Relaxed structures: Pna21 BeSiN2(010) on P-4m2 InGaSb2(100) [zincblende (110)]

4 cells of BeSiN2(010) on 3 of InGaSb2(100), with [001] along [010]; the film is strained by −3.6% and −4.9% in the plane and +2.2% along its normal. The learned potential PET-MAD placed the film on the substrate, for up to three pairs of terminations. DFT then relaxed up to 6 Å on each side of the interface, with the rest of the substrate held and the rest of the film rigid, and the same atoms of each slab alone.

The strained slab of Pna21 BeSiN2(010) alone (48 Be, 96 N and 48 Si atoms), relaxed in r2SCAN+rVV10:
192
Lattice="4.4447 0 0 0 19.1647 0 0 0 30.24" pbc="T T F"
N 2.52 3.414 6.982
N 2.52 8.206 6.982
N 2.52 12.997 6.982
N 2.52 17.788 6.982
N 0.361 0.325 7.058
N 0.361 5.116 7.058
N 0.361 9.908 7.058
N 0.361 14.699 7.058
Be 1.941 0.117 7.225
Si 4.115 3.608 7.208
Be 1.942 4.908 7.225
Si 4.115 8.4 7.208
Be 1.942 9.699 7.225
Si 4.115 13.191 7.208
Be 1.942 14.491 7.225
Si 4.115 17.982 7.208
Be 2.023 2.659 8.428
Be 2.023 7.45 8.428
Be 2.023 12.241 8.428
Be 2.023 17.032 8.428
N 2.545 1.03 8.531
Si 4.256 1.099 8.488
N 0.339 2.712 8.492
N 2.545 5.822 8.531
Si 4.256 5.89 8.488
N 0.339 7.503 8.492
N 2.545 10.613 8.531
Si 4.257 10.682 8.488
N 0.339 12.294 8.492
N 2.545 15.404 8.531
Si 4.256 15.473 8.488
N 0.338 17.085 8.492
N 0.319 0.332 9.966
Si 2.031 0.267 9.995
N 2.551 3.436 9.993
Be 4.237 3.484 10.004
N 0.319 5.123 9.966
Si 2.031 5.058 9.995
N 2.551 8.227 9.993
Be 4.237 8.275 10.004
Si 2.031 9.849 9.995
N 0.319 9.914 9.966
N 2.551 13.018 9.993
Be 4.237 13.066 10.004
Si 2.031 14.64 9.995
N 0.319 14.705 9.966
N 2.551 17.809 9.993
Be 4.238 17.858 10.004
N 2.55 1.045 11.439
Be 4.241 1.082 11.449
Si 2.034 2.667 11.444
N 2.55 5.837 11.439
Be 4.241 5.873 11.449
Si 2.034 7.459 11.443
N 2.55 10.628 11.439
Be 4.241 10.664 11.449
Si 2.034 12.25 11.444
N 2.55 15.419 11.439
Be 4.241 15.455 11.449
Si 2.034 17.041 11.444
N 0.322 2.72 11.465
N 0.322 7.511 11.465
N 0.322 12.303 11.465
N 0.322 17.094 11.465
N 0.328 0.322 12.933
Be 2.017 0.29 12.916
N 2.545 3.44 12.899
Si 4.254 3.496 12.918
N 0.328 5.113 12.933
Be 2.017 5.081 12.916
N 2.545 8.231 12.899
Si 4.254 8.287 12.918
N 0.328 9.904 12.933
Be 2.017 9.872 12.916
N 2.545 13.022 12.899
Si 4.254 13.078 12.918
N 0.328 14.695 12.933
Be 2.017 14.663 12.916
N 2.545 17.813 12.899
Si 4.254 17.87 12.918
N 2.545 1.044 14.399
Si 4.254 1.101 14.38
N 0.328 2.717 14.365
Be 2.017 2.685 14.383
N 2.545 5.835 14.399
Si 4.254 5.892 14.38
N 0.328 7.508 14.365
Be 2.017 7.476 14.383
N 2.545 10.626 14.399
Si 4.254 10.683 14.38
N 0.328 12.3 14.365
Be 2.017 12.268 14.383
N 2.545 15.417 14.399
Si 4.254 15.474 14.38
N 0.328 17.091 14.365
Be 2.017 17.059 14.383
N 0.322 0.327 15.831
Be 4.241 3.476 15.848
N 0.322 5.118 15.831
Be 4.241 8.267 15.848
N 0.322 9.909 15.831
Be 4.241 13.058 15.848
N 0.322 14.7 15.831
Be 4.241 17.849 15.848
Si 2.031 0.271 15.85
N 2.551 3.445 15.867
Si 2.031 5.062 15.85
N 2.551 8.236 15.867
Si 2.031 9.853 15.85
N 2.551 13.027 15.867
Si 2.031 14.644 15.85
N 2.551 17.818 15.867
N 2.552 1.049 17.297
Be 4.241 1.081 17.315
N 0.323 2.723 17.333
Si 2.032 2.666 17.314
N 2.552 5.84 17.297
Be 4.241 5.872 17.315
N 0.323 7.514 17.333
Si 2.032 7.457 17.314
N 2.552 10.632 17.297
Be 4.241 10.663 17.315
Si 2.032 12.248 17.314
N 0.323 12.305 17.333
N 2.552 15.423 17.297
Be 4.241 15.454 17.315
Si 2.032 17.039 17.314
N 0.323 17.096 17.333
N 0.328 0.322 18.789
Be 2.017 0.29 18.782
N 2.545 3.44 18.765
Si 4.254 3.496 18.784
N 0.328 5.114 18.789
Be 2.017 5.081 18.782
N 2.545 8.231 18.765
Si 4.254 8.287 18.784
N 0.328 9.905 18.789
Be 2.017 9.872 18.782
N 2.545 13.022 18.765
Si 4.254 13.078 18.784
N 0.328 14.696 18.789
Be 2.017 14.663 18.782
N 2.545 17.813 18.765
Si 4.254 17.87 18.784
Si 4.253 1.105 20.224
N 0.328 2.723 20.229
Be 2.012 2.676 20.211
Si 4.253 5.896 20.224
N 0.328 7.514 20.229
Be 2.012 7.468 20.211
Si 4.253 10.687 20.224
N 0.328 12.305 20.229
Be 2.012 12.259 20.211
Si 4.253 15.479 20.224
Be 2.012 17.05 20.211
N 0.328 17.097 20.229
N 2.543 1.038 20.259
N 2.543 5.83 20.259
N 2.543 10.621 20.259
N 2.543 15.412 20.259
N 0.325 0.343 21.689
Si 2.032 0.265 21.725
N 2.562 3.448 21.727
N 0.325 5.134 21.689
Si 2.032 5.057 21.725
N 2.562 8.239 21.727
Si 2.032 9.848 21.725
N 0.325 9.925 21.689
N 2.562 13.03 21.727
Si 2.032 14.639 21.725
N 0.325 14.716 21.689
N 2.562 17.822 21.727
Be 4.248 3.498 21.784
Be 4.248 8.289 21.784
Be 4.248 13.08 21.784
Be 4.248 17.871 21.784
Be 4.157 1.263 22.973
Si 1.888 2.54 22.993
Be 4.157 6.054 22.973
Si 1.888 7.331 22.993
Be 4.157 10.845 22.973
Si 1.888 12.122 22.993
Be 4.157 15.636 22.973
Si 1.888 16.913 22.993
N 2.586 1.037 23.151
N 0.297 2.741 23.233
N 2.586 5.828 23.151
N 0.297 7.532 23.233
N 2.586 10.619 23.151
N 0.297 12.323 23.233
N 2.586 15.41 23.151
N 0.297 17.115 23.233
